Relaxed point defects in Sc7Ir8K15O30 (Cm)

Each is one defect in a periodic cell, named by the atoms that it adds and removes. Nearby atoms may have rearranged, and its site needn't be the most stable one. Unless it was free, the lattice is the bulk crystal's, which may come from another functional.

O in place of one Sc atom (Ir24K45O91Sc20, charge -1), loosely relaxed in r2SCAN:
180
Lattice="0 -9.6895 0 11.9687 -4.8447 0.0016 -4.3729 0 20.7879" pbc="T T T"
O 5.051 -11.3 0.549
O 5.045 -8.074 0.554
O 5.038 -4.84 0.561
O 1.15 -8.089 0.767
O 1.145 -4.858 0.783
O 1.149 -1.627 0.764
K 9.025 -6.48 1.148
K 9.03 -12.927 1.163
K 9.033 -9.706 1.175
Ir 6.04 -9.686 1.424
Ir 6.028 -6.458 1.43
Ir 6.036 -3.227 1.425
O 11 -4.867 1.845
O 10.997 -11.319 1.867
O 10.994 -8.091 1.862
O 7.065 -11.303 2.282
O 7.06 -8.07 2.282
O 7.046 -4.845 2.29
K 3.327 -1.613 2.537
K 3.324 -8.078 2.564
K 3.314 -4.865 2.61
Sc 0.211 -8.086 2.744
Sc 0.213 -1.653 2.736
Sc 0.223 -4.865 2.764
O 5.265 -3.223 3.345
O 5.275 -9.689 3.355
O 5.259 -6.472 3.364
O 1.378 -9.724 3.525
O 1.337 -6.502 3.494
O 1.351 -3.222 3.484
K 9.258 -8.098 3.941
K 9.233 -4.89 3.876
K 9.265 -11.339 3.972
Ir 6.261 -11.304 4.227
Ir 6.264 -8.078 4.232
Ir 6.234 -4.846 4.238
O -0.757 -8.165 4.573
O -0.773 -4.858 4.628
O -0.744 -1.623 4.599
O 7.251 -12.928 5.086
O 7.3 -9.695 5.089
O 7.261 -6.451 5.093
K 3.555 -9.69 5.334
K 3.575 -3.191 5.273
Sc 0.418 -9.729 5.429
K 3.557 -6.513 5.41
Sc 0.438 -6.434 5.555
Sc 0.453 -3.3 5.553
O 1.66 -4.843 5.941
O 5.511 -11.291 6.169
O 1.559 -8.16 6.232
O 5.522 -8.094 6.172
O 5.466 -4.846 6.191
O 1.652 -1.648 6.342
K 9.405 -13.082 6.598
K 9.58 -9.7 6.748
K 9.447 -6.467 6.653
Ir 6.525 -9.693 7.04
Ir 6.477 -6.458 7.048
Ir 6.469 -3.233 7.044
O -0.706 -6.747 7.23
O -0.56 -3.059 7.344
O -0.534 -9.764 7.378
O 7.54 -11.324 7.899
O 7.542 -8.066 7.904
O 7.494 -4.846 7.906
K 3.33 -4.572 7.978
K 3.817 -11.233 8.125
Sc 0.549 -8.132 8.092
K 3.876 -8.114 8.156
O 1.924 -6.604 8.23
Sc 0.652 -1.671 8.184
O 5.761 -9.697 8.995
O 5.727 -6.452 8.997
O 5.716 -3.232 8.989
O 1.76 -9.614 9.105
K 9.866 -11.199 9.399
K 9.846 -8.107 9.444
O 1.918 -2.872 9.37
K 9.763 -4.807 9.456
O 2.127 -6.154 9.605
Ir 6.762 -11.31 9.829
Ir 6.764 -8.075 9.833
Ir 6.741 -4.843 9.836
O -0.172 -7.94 10.165
O -0.242 -1.586 10.202
O -0.139 -4.766 10.459
O 7.898 -12.917 10.569
O 7.909 -9.693 10.575
O 7.9 -6.456 10.573
K 3.848 -9.699 10.825
K 3.944 -3.29 10.872
Ir 0.809 -9.622 10.976
K 4.066 -6.462 10.999
Ir 0.859 -3.179 11.005
Ir 0.873 -6.347 11.065
O 5.801 -11.305 11.751
O 5.832 -8.101 11.768
O 5.849 -4.837 11.788
O 1.821 -11.235 11.867
O 1.848 -8.024 11.855
O 1.918 -4.769 11.947
K -1.874 -8.045 12.17
K -1.874 -1.589 12.212
K -1.949 -4.819 12.291
Sc 6.997 -12.917 12.504
Sc 6.965 -9.701 12.496
Sc 7.017 -6.463 12.517
O 0.026 -9.646 12.945
O 0.047 -3.206 12.937
O 0.014 -6.415 12.955
O 8.142 -11.307 13.33
O 8.146 -8.072 13.336
O 8.16 -4.842 13.33
K 4.025 -11.305 13.627
K 4.03 -8.078 13.655
K 4.046 -4.828 13.684
Ir 1.02 -11.262 13.8
Ir 1.026 -8.04 13.802
Ir 1.025 -4.802 13.825
O 6.03 -12.917 14.425
O 6.022 -9.694 14.422
O 6.03 -6.46 14.42
O 2.05 -9.657 14.661
O 2.051 -6.422 14.677
O 2.05 -3.194 14.676
K -1.671 -9.665 14.983
K -1.677 -6.455 15.005
K -1.671 -3.202 15.002
Sc 7.194 -11.307 15.26
Sc 7.195 -8.079 15.26
Sc 7.201 -4.844 15.263
O 0.256 -8.055 15.742
O 0.252 -1.591 15.744
O 0.24 -4.823 15.756
O 8.339 -12.919 16.082
O 8.339 -9.689 16.078
O 8.338 -6.46 16.079
K 4.246 -9.691 16.407
K 4.246 -6.457 16.413
K 4.245 -3.223 16.414
Ir 1.244 -9.669 16.608
Ir 1.238 -6.439 16.615
Ir 1.238 -3.207 16.615
O 6.223 -11.306 17.161
O 6.222 -8.079 17.158
O 6.222 -4.847 17.158
O 2.27 -11.286 17.468
O 2.269 -8.055 17.47
O 2.263 -4.825 17.475
K -1.465 -8.067 17.773
K -1.468 -4.839 17.781
K -1.466 -1.604 17.771
Sc 7.395 -12.925 18.021
Sc 7.395 -9.695 18.02
Sc 7.396 -6.465 18.02
O 0.466 -9.678 18.537
O 0.458 -6.451 18.546
O 0.459 -3.217 18.545
O -3.43 -9.694 18.814
O -3.431 -6.464 18.822
O -3.431 -3.237 18.82
K 4.448 -11.306 19.182
K 4.446 -8.082 19.179
K 4.445 -4.848 19.181
Ir 1.452 -11.293 19.41
Ir 1.451 -8.065 19.413
Ir 1.445 -4.834 19.416
O 6.422 -12.925 19.904
O 6.424 -9.698 19.907
O 6.421 -6.471 19.9
O 2.478 -9.68 20.267
O 2.47 -6.45 20.273
O 2.474 -3.222 20.267
K -1.259 -9.687 20.55
K -1.26 -6.458 20.569
K -1.261 -3.235 20.568
Sc -4.369 -6.471 20.78
Sc -4.37 -3.246 20.777
Sc -4.37 -0.012 20.776

O in place of one Sc atom (Ir24K45O91Sc20, charge -3), loosely relaxed in r2SCAN:
180
Lattice="0 -9.6895 0 11.9687 -4.8447 0.0016 -4.3729 0 20.7879" pbc="T T T"
Sc 0.041 -6.56 0.005
O 5.078 -11.286 0.514
O 5.08 -8.06 0.52
O 5.126 -4.835 0.515
O 1.131 -4.867 0.834
O 1.298 -7.79 0.994
K 9.163 -12.986 1.117
K 9.061 -9.697 1.119
K 9.172 -6.375 1.117
O 1.469 -2.324 1.069
O 1.322 -0.836 1.168
Ir 6.061 -9.675 1.39
Ir 6.094 -6.451 1.39
Ir 6.092 -3.212 1.387
O 11 -11.301 1.941
O 10.987 -8.072 1.923
O 7.094 -11.286 2.268
O 7.095 -8.067 2.27
O 7.102 -4.831 2.28
O 10.917 -4.822 2.296
K 3.345 -8.091 2.535
K 3.311 -4.796 2.477
K 3.39 -11.259 2.564
Sc 0.234 -8.122 2.691
Sc 0.235 -4.837 2.726
Sc 0.215 -1.551 2.734
O 5.304 -9.672 3.336
O 5.287 -6.444 3.319
O 5.296 -3.218 3.322
O 1.397 -9.636 3.743
O 1.369 -6.404 3.667
O 1.36 -3.255 3.697
K 9.277 -11.321 3.913
K 9.273 -8.031 3.909
K 9.234 -4.825 4.094
Ir 6.275 -11.29 4.203
Ir 6.273 -8.059 4.203
Ir 6.262 -4.832 4.203
O -0.763 -4.831 4.729
O -0.741 -8.031 4.81
O -0.731 -1.613 4.792
O 7.276 -12.906 5.092
O 7.291 -9.674 5.084
O 7.276 -6.446 5.092
K 3.542 -9.673 5.325
K 3.534 -6.444 5.29
K 3.536 -3.218 5.301
Sc 0.416 -9.663 5.525
Sc 0.426 -6.447 5.499
Sc 0.424 -3.214 5.51
O 5.479 -11.292 6.136
O 5.478 -8.061 6.136
O 5.47 -4.833 6.139
O 1.602 -8.049 6.419
O 1.596 -4.829 6.412
O 1.601 -1.604 6.416
K 9.462 -9.676 6.719
K 9.462 -12.888 6.767
K 9.462 -6.46 6.759
Ir 6.462 -9.677 7.016
Ir 6.456 -6.447 7.019
Ir 6.457 -3.219 7.019
O -0.534 -9.674 7.516
O -0.529 -6.436 7.507
O -0.532 -3.221 7.508
O 7.489 -11.292 7.884
O 7.489 -8.062 7.884
O 7.487 -4.833 7.887
K 3.772 -11.297 8.097
K 3.771 -8.063 8.097
K 3.767 -4.836 8.096
Sc 0.655 -8.054 8.276
Sc 0.652 -4.83 8.269
Sc 0.656 -1.601 8.275
O 5.66 -9.682 8.957
O 5.659 -6.45 8.962
O 5.659 -3.222 8.962
O 1.805 -9.675 9.106
O 1.808 -6.446 9.107
O 1.807 -3.215 9.106
K 9.697 -11.292 9.52
K 9.696 -8.069 9.518
K 9.696 -4.837 9.522
Ir 6.673 -11.297 9.813
Ir 6.672 -8.067 9.813
Ir 6.672 -4.837 9.817
O -0.303 -8.065 10.193
O -0.298 -4.837 10.192
O -0.302 -1.608 10.192
O 7.81 -9.682 10.547
O 7.809 -12.912 10.554
O 7.808 -6.453 10.554
K 3.831 -9.687 10.85
K 3.831 -6.455 10.853
K 3.83 -3.23 10.854
Ir 0.788 -9.681 10.976
Ir 0.791 -6.451 10.975
Ir 0.791 -3.222 10.974
O 5.743 -11.307 11.734
O 5.743 -8.073 11.734
O 5.743 -4.846 11.74
O 1.832 -11.296 11.829
O 1.833 -8.068 11.83
O 1.835 -4.838 11.83
K -1.92 -8.074 12.237
K -1.917 -4.84 12.226
K -1.919 -1.609 12.235
Sc 6.932 -12.925 12.512
Sc 6.934 -9.692 12.507
Sc 6.933 -6.464 12.515
O 0.007 -9.684 12.918
O 0.011 -6.454 12.913
O 0.012 -3.225 12.913
O 8.115 -11.304 13.26
O 8.116 -8.079 13.262
O 8.109 -4.848 13.277
K 4.016 -11.31 13.651
K 4.015 -8.071 13.653
K 4.02 -4.847 13.672
Ir 1.02 -8.069 13.766
Ir 1.023 -4.839 13.765
Ir 1.021 -1.609 13.766
O 6.006 -12.924 14.409
O 6.012 -9.694 14.39
O 6.007 -6.466 14.41
O 2.056 -9.684 14.62
O 2.06 -6.456 14.618
O 2.064 -3.224 14.61
K -1.676 -9.693 14.997
K -1.667 -6.451 14.958
K -1.668 -3.23 14.965
Sc 7.209 -11.321 15.268
Sc 7.208 -8.079 15.276
Sc 7.215 -4.855 15.293
O 0.268 -8.064 15.707
O 0.277 -4.837 15.712
O 0.273 -1.617 15.71
O 8.355 -12.906 15.979
O 8.384 -9.701 16.034
O 8.356 -6.493 15.988
K 4.274 -9.697 16.375
K 4.293 -6.473 16.445
K 4.298 -3.231 16.452
Ir 1.26 -9.683 16.572
Ir 1.275 -6.452 16.57
Ir 1.287 -3.226 16.563
O 6.265 -11.28 17.114
O 6.264 -8.125 17.117
O 6.23 -4.86 17.149
O 2.298 -11.29 17.422
O 2.29 -8.074 17.426
O 2.325 -4.844 17.418
K -1.424 -8.029 17.69
K -1.429 -4.845 17.737
K -1.417 -1.644 17.726
Sc 7.436 -9.722 18.014
Sc 7.448 -12.973 18.102
Sc 7.452 -6.439 18.1
O -3.294 -9.705 18.478
O 0.49 -9.68 18.508
O 0.522 -6.437 18.508
O 0.545 -3.236 18.489
O -3.343 -6.477 18.812
O -3.362 -3.258 18.815
K 4.472 -11.253 19.124
K 4.459 -8.142 19.112
K 4.621 -4.857 19.253
Ir 1.487 -11.292 19.379
Ir 1.481 -8.066 19.382
Ir 1.539 -4.838 19.375
O 6.384 -12.729 19.801
O 6.395 -6.694 19.815
O 6.469 -9.712 19.886
O 2.495 -9.679 20.245
O 2.538 -6.466 20.242
O 2.54 -3.207 20.24
K -1.538 -9.487 20.382
K -1.136 -3.271 20.426
K -1.216 -6.397 20.535
Sc 7.553 -8.132 20.722

O in place of one Sc atom (Ir24K45O91Sc20, charge -5), loosely relaxed in r2SCAN:
180
Lattice="0 -9.6895 0 11.9687 -4.8447 0.0016 -4.3729 0 20.7879" pbc="T T T"
O 1.021 -1.662 0.533
O 1.057 -8.08 0.622
O 1.03 -4.827 0.585
O 4.994 -11.292 0.678
O 4.999 -8.061 0.667
O 4.992 -4.828 0.685
K 8.974 -9.715 1.135
K 8.969 -6.476 1.091
K 9.017 -12.914 1.177
Ir 6.016 -9.674 1.518
Ir 6.018 -6.443 1.515
Ir 6.019 -3.213 1.522
O 10.877 -8.096 1.706
O 10.897 -4.892 1.722
O 10.915 -11.293 1.771
O 7.079 -11.287 2.329
O 7.077 -8.061 2.32
O 7.074 -4.829 2.319
Sc 0.159 -1.666 2.543
Sc 0.162 -4.853 2.628
Sc 0.377 -8.102 2.772
K 3.384 -8.063 2.75
K 3.399 -1.648 2.825
K 3.344 -4.805 2.877
O 1.377 -9.908 2.987
O 1.363 -6.343 3.09
O 1.319 -3.212 3.281
O 5.342 -9.666 3.492
O 5.354 -6.439 3.475
O 5.351 -3.21 3.497
K 9.319 -4.886 3.828
K 9.321 -8.055 3.899
K 9.377 -11.308 3.951
Ir 6.374 -11.278 4.314
Ir 6.375 -8.051 4.311
Ir 6.374 -4.82 4.316
O -0.788 -8.183 4.5
O -0.732 -4.783 4.523
O -0.662 -1.595 4.5
O 1.726 -8.241 4.666
O 7.424 -12.894 5.126
O 7.441 -9.663 5.135
O 7.432 -6.436 5.124
Sc 0.549 -9.742 5.3
Sc 0.534 -3.292 5.339
Sc 0.76 -6.619 5.501
K 3.695 -9.536 5.637
K 3.817 -6.393 5.575
O 1.803 -4.82 5.636
K 3.767 -3.238 5.657
O 1.784 -1.586 6.203
O 5.687 -11.26 6.265
O 5.711 -8.039 6.275
O 5.705 -4.813 6.284
K 9.642 -13.009 6.618
K 9.654 -6.394 6.627
K 9.773 -9.71 6.705
O 2.054 -7.497 6.936
Ir 6.678 -12.887 7.108
Ir 6.694 -9.655 7.108
Ir 6.695 -6.422 7.112
O -0.468 -6.677 7.236
O -0.395 -3.039 7.224
O -0.282 -9.666 7.282
O 7.715 -11.271 7.973
O 7.732 -8.044 7.973
O 7.714 -4.803 7.97
Sc 0.809 -1.605 8.146
K 3.948 -11.304 8.208
K 1.307 -4.897 8.155
Sc 0.813 -7.998 8.325
K 3.997 -7.926 8.347
O 5.87 -9.655 9.032
O 5.906 -6.398 9.032
O 5.88 -3.21 9.023
O 1.842 -9.687 9.162
O 1.997 -2.838 9.313
K 9.923 -14.5 9.431
K 9.977 -11.238 9.427
K -1.967 -3.269 9.403
O 1.975 -6.797 9.544
Ir 6.865 -11.273 9.875
Ir 6.88 -8.035 9.877
Ir 6.886 -4.807 9.879
O -0.172 -1.591 10.183
O -0.226 -8.055 10.297
O -0.173 -4.826 10.352
O 8.015 -12.869 10.621
O 7.999 -9.66 10.621
O 8.024 -6.433 10.616
K 3.828 -9.661 10.832
K 3.929 -3.308 10.78
K 3.946 -6.319 10.862
Ir 0.847 -9.673 11.052
Ir 0.882 -3.185 11.06
Ir 0.837 -6.46 11.163
O 5.791 -11.285 11.737
O 5.799 -8.044 11.737
O 5.851 -4.814 11.764
O 1.888 -11.25 11.984
O 1.855 -8.095 12.032
O 1.879 -4.82 12.024
K -1.822 -1.612 12.198
K -1.856 -8.036 12.262
K -1.866 -4.828 12.262
Sc 6.988 -12.892 12.466
Sc 6.963 -9.668 12.458
Sc 7 -6.441 12.469
O 0.012 -9.674 13.012
O 0.02 -3.224 13.022
O -0.036 -6.415 13.118
O 8.1 -11.277 13.337
O 8.108 -8.057 13.331
O 8.13 -4.826 13.337
K 3.983 -11.299 13.603
K 3.974 -8.048 13.614
K 3.989 -4.822 13.636
Ir 0.973 -8.058 13.91
Ir 0.995 -4.818 13.914
Ir 0.996 -1.595 13.878
O 5.971 -12.904 14.391
O 5.958 -9.673 14.387
O 5.971 -6.441 14.389
O 2.004 -9.674 14.784
O 2 -6.449 14.806
O 2.021 -3.194 14.791
K -1.718 -9.675 15.017
K -1.723 -3.214 15.017
K -1.744 -6.442 15.068
Sc 7.121 -11.291 15.212
Sc 7.126 -8.062 15.214
Sc 7.135 -4.831 15.213
O 0.174 -1.601 15.833
O 0.159 -8.056 15.859
O 0.168 -4.823 15.854
O 8.258 -9.68 16.045
O 8.267 -6.448 16.043
O 8.264 -12.907 16.052
K 4.154 -9.684 16.387
K 4.158 -6.449 16.399
K 4.161 -3.218 16.396
Ir 1.153 -9.674 16.706
Ir 1.15 -6.441 16.717
Ir 1.159 -3.21 16.708
O 6.112 -11.301 17.1
O 6.111 -8.068 17.09
O 6.116 -4.832 17.097
O 2.182 -11.285 17.57
O 2.174 -8.06 17.568
O 2.179 -4.826 17.576
K -1.561 -8.066 17.876
K -1.564 -4.834 17.865
K -1.564 -1.602 17.852
Sc 7.301 -12.914 17.966
Sc 7.29 -9.698 17.956
Sc 7.292 -6.45 17.956
O 0.357 -3.213 18.649
O -3.536 -9.683 18.731
O 0.357 -9.678 18.651
O -3.535 -6.458 18.74
O 0.353 -6.444 18.659
O -3.543 -3.234 18.71
K 4.349 -11.314 19.171
K 4.345 -8.083 19.152
K 4.349 -4.828 19.172
Ir 1.361 -11.29 19.51
Ir 1.359 -8.061 19.508
Ir 1.356 -4.828 19.511
O 6.302 -12.916 19.823
O 6.283 -9.705 19.795
O 6.278 -6.458 19.781
O 2.398 -9.677 20.339
O 2.394 -6.444 20.332
O 2.4 -3.216 20.345
Sc 7.503 -11.323 20.733
Sc 7.48 -8.097 20.651
Sc 7.498 -4.839 20.711
K -1.336 -3.231 20.726
K -1.348 -9.702 20.757
K -1.342 -6.441 20.753

O in place of one Sc atom (Ir24K45O91Sc20, charge -2, atomic moments summing to 0.9 μB), loosely relaxed in r2SCAN:
180
Lattice="0 -9.6895 0 11.9687 -4.8447 0.0016 -4.3729 0 20.7879" pbc="T T T"
O 5.049 -11.3 0.556
O 5.043 -8.074 0.561
O 5.036 -4.841 0.568
O 1.148 -8.09 0.76
O 1.142 -4.858 0.775
O 1.146 -1.626 0.756
K 9.031 -12.926 1.165
K 9.034 -9.705 1.178
K 9.026 -6.48 1.151
Ir 6.04 -9.686 1.43
Ir 6.028 -6.457 1.438
Ir 6.036 -3.227 1.431
O 10.994 -4.866 1.838
O 10.993 -11.319 1.862
O 10.99 -8.091 1.856
O 7.071 -11.303 2.281
O 7.065 -8.07 2.282
O 7.053 -4.845 2.289
K 3.325 -1.612 2.545
K 3.322 -8.079 2.576
K 3.312 -4.865 2.623
Sc 0.21 -8.088 2.746
Sc 0.211 -1.65 2.733
Sc 0.222 -4.866 2.765
O 5.264 -3.223 3.35
O 5.274 -9.689 3.359
O 5.256 -6.473 3.37
O 1.375 -9.725 3.51
O 1.337 -6.503 3.477
O 1.351 -3.218 3.463
K 9.26 -8.095 3.949
K 9.235 -4.889 3.88
K 9.27 -11.338 3.977
Ir 6.265 -11.304 4.227
Ir 6.266 -8.077 4.234
Ir 6.237 -4.847 4.238
O -0.762 -8.165 4.561
O -0.776 -4.857 4.614
O -0.747 -1.621 4.585
O 7.258 -12.928 5.082
O 7.305 -9.694 5.085
O 7.267 -6.452 5.091
K 3.556 -9.689 5.346
K 3.58 -3.188 5.286
Sc 0.417 -9.73 5.441
K 3.559 -6.512 5.428
Sc 0.441 -6.434 5.56
Sc 0.449 -3.29 5.55
O 1.661 -4.835 5.906
O 5.516 -11.291 6.168
O 1.558 -8.162 6.202
O 5.525 -8.094 6.174
O 5.471 -4.845 6.19
O 1.65 -1.645 6.321
K 9.408 -13.078 6.604
K 9.451 -6.454 6.661
K 9.585 -9.697 6.753
Ir 6.532 -9.693 7.042
Ir 6.476 -3.232 7.047
Ir 6.481 -6.457 7.052
O -0.707 -6.744 7.213
O -0.564 -3.051 7.319
O -0.526 -9.754 7.363
O 7.552 -11.323 7.9
O 7.551 -8.064 7.906
O 7.503 -4.846 7.909
K 3.303 -4.572 7.969
K 3.822 -11.236 8.127
Sc 0.566 -8.124 8.104
K 3.881 -8.108 8.178
O 1.931 -6.612 8.181
Sc 0.668 -1.682 8.204
O 5.766 -9.696 8.995
O 5.729 -6.451 9
O 5.721 -3.232 8.991
O 1.768 -9.616 9.083
O 1.922 -2.879 9.335
K 9.886 -11.194 9.4
K 9.862 -8.106 9.442
K 9.773 -4.805 9.452
O 2.152 -6.179 9.578
Ir 6.766 -11.31 9.832
Ir 6.768 -8.074 9.837
Ir 6.744 -4.842 9.84
O -0.172 -7.948 10.152
O -0.243 -1.577 10.19
O -0.155 -4.762 10.422
O 7.908 -12.916 10.578
O 7.916 -9.693 10.58
O 7.907 -6.456 10.579
K 3.838 -9.699 10.821
K 3.922 -3.297 10.857
Ir 0.818 -9.622 10.969
K 4.052 -6.458 11.003
Ir 0.857 -3.17 11.011
Ir 0.87 -6.352 11.059
O 5.8 -11.307 11.756
O 5.832 -8.1 11.774
O 5.848 -4.837 11.796
O 1.842 -11.226 11.876
O 1.869 -8.034 11.877
O 1.9 -4.767 11.955
K -1.858 -8.042 12.163
K -1.861 -1.588 12.201
K -1.929 -4.822 12.279
Sc 6.995 -12.917 12.496
Sc 6.968 -9.702 12.487
Sc 7.016 -6.463 12.51
O 0.032 -9.646 12.94
O 0.009 -6.423 12.97
O 0.024 -3.207 12.954
O 8.139 -11.307 13.338
O 8.143 -8.072 13.343
O 8.158 -4.843 13.338
K 4.013 -11.306 13.619
K 4.019 -8.081 13.648
K 4.027 -4.827 13.677
Ir 1.019 -11.264 13.8
Ir 1.027 -8.043 13.805
Ir 1.017 -4.806 13.831
O 6.027 -12.918 14.432
O 6.02 -9.694 14.428
O 6.026 -6.46 14.427
O 2.054 -9.662 14.675
O 2.053 -6.427 14.692
O 2.047 -3.193 14.688
K -1.664 -9.666 14.972
K -1.674 -6.453 15
K -1.668 -3.205 14.997
Sc 7.19 -11.307 15.252
Sc 7.192 -8.08 15.253
Sc 7.197 -4.845 15.255
O 0.251 -8.055 15.754
O 0.236 -4.826 15.774
O 0.249 -1.591 15.753
O 8.335 -12.92 16.086
O 8.335 -9.69 16.084
O 8.335 -6.46 16.084
K 4.241 -9.692 16.402
K 4.24 -6.458 16.408
K 4.239 -3.224 16.408
Ir 1.242 -9.669 16.615
Ir 1.236 -6.441 16.625
Ir 1.235 -3.208 16.623
O 6.217 -11.306 17.166
O 6.216 -8.079 17.163
O 6.216 -4.847 17.163
O 2.272 -11.286 17.476
O 2.273 -8.057 17.479
O 2.266 -4.826 17.485
K -1.467 -8.067 17.773
K -1.471 -4.839 17.785
K -1.468 -1.605 17.77
Sc 7.391 -12.925 18.015
Sc 7.39 -9.696 18.014
Sc 7.392 -6.466 18.014
O 0.459 -9.679 18.548
O 0.452 -6.451 18.559
O 0.453 -3.217 18.557
O -3.434 -9.694 18.814
O -3.434 -6.464 18.823
O -3.434 -3.237 18.82
K 4.445 -11.306 19.182
K 4.444 -8.082 19.179
K 4.442 -4.848 19.181
Ir 1.451 -11.293 19.414
Ir 1.449 -8.066 19.416
Ir 1.443 -4.835 19.42
O 6.417 -12.925 19.904
O 6.418 -9.698 19.907
O 6.416 -6.471 19.9
O 2.48 -9.68 20.273
O 2.47 -6.45 20.279
O 2.475 -3.222 20.272
K -1.262 -9.687 20.556
K -1.264 -6.459 20.577
K -1.265 -3.235 20.576
Sc 7.596 -11.316 20.78
Sc 7.594 -8.091 20.776
Sc 7.595 -4.856 20.774

O in place of one Sc atom (Ir24K45O91Sc20, charge -4, atomic moments summing to 0.9 μB), loosely relaxed in r2SCAN:
180
Lattice="0 -9.6895 0 11.9687 -4.8447 0.0016 -4.3729 0 20.7879" pbc="T T T"
O 1.063 -8.082 0.642
O 1.038 -4.828 0.606
O 1.031 -1.656 0.562
O 4.996 -11.293 0.664
O 4.999 -8.061 0.657
O 4.995 -4.828 0.67
K 8.975 -9.716 1.135
K 8.97 -6.473 1.096
K 9.016 -12.915 1.174
Ir 6.015 -9.675 1.507
Ir 6.018 -6.444 1.504
Ir 6.02 -3.214 1.509
O 10.882 -8.097 1.717
O 10.906 -4.885 1.735
O 10.923 -11.297 1.78
O 7.076 -11.288 2.322
O 7.072 -8.063 2.315
O 7.071 -4.83 2.312
Sc 0.162 -4.855 2.634
Sc 0.152 -1.668 2.555
K 3.374 -8.067 2.75
Sc 0.365 -8.096 2.769
K 3.343 -4.808 2.841
K 3.391 -1.644 2.791
O 1.355 -9.905 3.059
O 1.353 -6.347 3.125
O 1.315 -3.212 3.305
O 5.338 -9.669 3.481
O 5.35 -6.441 3.463
O 5.348 -3.211 3.48
K 9.315 -4.88 3.832
K 9.368 -11.311 3.945
K 9.312 -8.061 3.895
Ir 6.368 -11.281 4.305
Ir 6.368 -8.053 4.304
Ir 6.368 -4.823 4.306
O -0.777 -8.174 4.515
O -0.731 -4.793 4.539
O -0.672 -1.604 4.513
O 1.748 -8.224 4.731
O 7.416 -12.897 5.12
O 7.432 -9.666 5.132
O 7.425 -6.438 5.118
Sc 0.558 -9.742 5.273
Sc 0.527 -3.298 5.337
Sc 0.745 -6.603 5.495
K 3.712 -9.555 5.626
K 3.808 -6.397 5.557
K 3.766 -3.236 5.611
O 1.793 -4.813 5.656
O 1.78 -1.587 6.229
O 5.682 -11.267 6.26
O 5.706 -8.042 6.27
O 5.699 -4.817 6.278
K 9.63 -13.014 6.608
K 9.649 -6.398 6.622
K 9.75 -9.706 6.693
O 2.043 -7.42 6.997
Ir 6.673 -12.892 7.102
Ir 6.688 -9.66 7.103
Ir 6.691 -6.425 7.104
O -0.278 -9.661 7.291
O -0.491 -6.672 7.272
O -0.396 -3.045 7.26
O 7.708 -11.276 7.97
O 7.73 -8.05 7.971
O 7.712 -4.808 7.965
K 1.321 -4.908 8.149
Sc 0.802 -1.599 8.125
K 3.945 -11.328 8.199
Sc 0.776 -8.019 8.299
K 4.008 -7.945 8.335
O 5.864 -9.662 9.031
O 5.907 -6.403 9.025
O 5.879 -3.216 9.02
O 1.832 -9.679 9.169
K 9.913 -14.501 9.434
K 9.936 -11.234 9.428
K 9.985 -8.121 9.415
O 1.978 -2.851 9.352
O 1.964 -6.801 9.6
Ir 6.86 -11.279 9.872
Ir 6.877 -8.04 9.873
Ir 6.887 -4.812 9.874
O -0.177 -1.6 10.202
O -0.227 -8.02 10.302
O -0.12 -4.849 10.44
O 8.013 -12.873 10.621
O 7.996 -9.665 10.625
O 8.025 -6.44 10.615
K 3.836 -9.668 10.828
K 4.006 -6.317 10.841
K 3.957 -3.304 10.781
Ir 0.833 -9.664 11.047
Ir 0.855 -6.44 11.147
Ir 0.886 -3.187 11.064
O 5.787 -11.287 11.74
O 5.797 -8.045 11.737
O 5.858 -4.815 11.767
O 1.862 -11.25 11.957
O 1.837 -8.074 12.01
O 1.909 -4.815 12.012
K -1.838 -1.603 12.219
K -1.876 -8.044 12.272
K -1.917 -4.814 12.302
Sc 6.988 -12.892 12.476
Sc 6.948 -9.67 12.466
Sc 7.004 -6.442 12.479
O 0.007 -9.669 13.009
O 0.022 -3.227 13.013
O -0.016 -6.406 13.072
O 8.103 -11.276 13.337
O 8.108 -8.059 13.332
O 8.133 -4.826 13.339
K 3.983 -11.302 13.605
K 3.98 -8.044 13.615
K 4.007 -4.824 13.646
Ir 0.974 -8.055 13.899
Ir 1.004 -4.816 13.903
Ir 0.994 -1.593 13.871
O 5.973 -12.902 14.391
O 5.954 -9.673 14.387
O 5.973 -6.442 14.388
O 1.998 -9.665 14.763
O 2.005 -6.448 14.786
O 2.021 -3.195 14.773
K -1.724 -9.675 15.03
K -1.726 -3.207 15.029
K -1.739 -6.445 15.061
Sc 7.122 -11.291 15.222
Sc 7.125 -8.063 15.225
Sc 7.136 -4.831 15.224
O 0.168 -8.056 15.84
O 0.175 -4.822 15.83
O 0.182 -1.599 15.817
O 8.262 -9.68 16.044
O 8.268 -6.448 16.045
O 8.267 -12.905 16.052
K 4.158 -9.683 16.392
K 4.164 -6.45 16.406
K 4.166 -3.217 16.402
Ir 1.159 -9.672 16.694
Ir 1.156 -6.44 16.703
Ir 1.164 -3.21 16.694
O 6.119 -11.299 17.103
O 6.117 -8.069 17.095
O 6.121 -4.832 17.1
O 2.182 -11.285 17.557
O 2.176 -8.057 17.556
O 2.18 -4.826 17.562
K -1.558 -1.602 17.849
K -1.555 -8.065 17.868
K -1.558 -4.834 17.857
Sc 7.306 -12.913 17.975
Sc 7.296 -9.697 17.966
Sc 7.297 -6.45 17.967
O 0.368 -9.678 18.634
O 0.362 -6.443 18.641
O 0.367 -3.213 18.632
O -3.53 -9.682 18.738
O -3.528 -6.458 18.747
O -3.536 -3.233 18.72
K 4.355 -11.312 19.174
K 4.35 -8.082 19.159
K 4.355 -4.829 19.175
Ir 1.366 -11.29 19.502
Ir 1.363 -8.06 19.5
Ir 1.361 -4.828 19.502
O 6.312 -12.915 19.83
O 6.295 -9.703 19.805
O 6.29 -6.458 19.793
O 2.4 -9.675 20.329
O 2.397 -6.444 20.322
O 2.404 -3.216 20.333
Sc 7.511 -11.321 20.738
K -1.339 -9.697 20.733
Sc 7.489 -8.095 20.663
K -1.335 -6.443 20.736
Sc 7.503 -4.839 20.719
K -1.33 -3.23 20.708
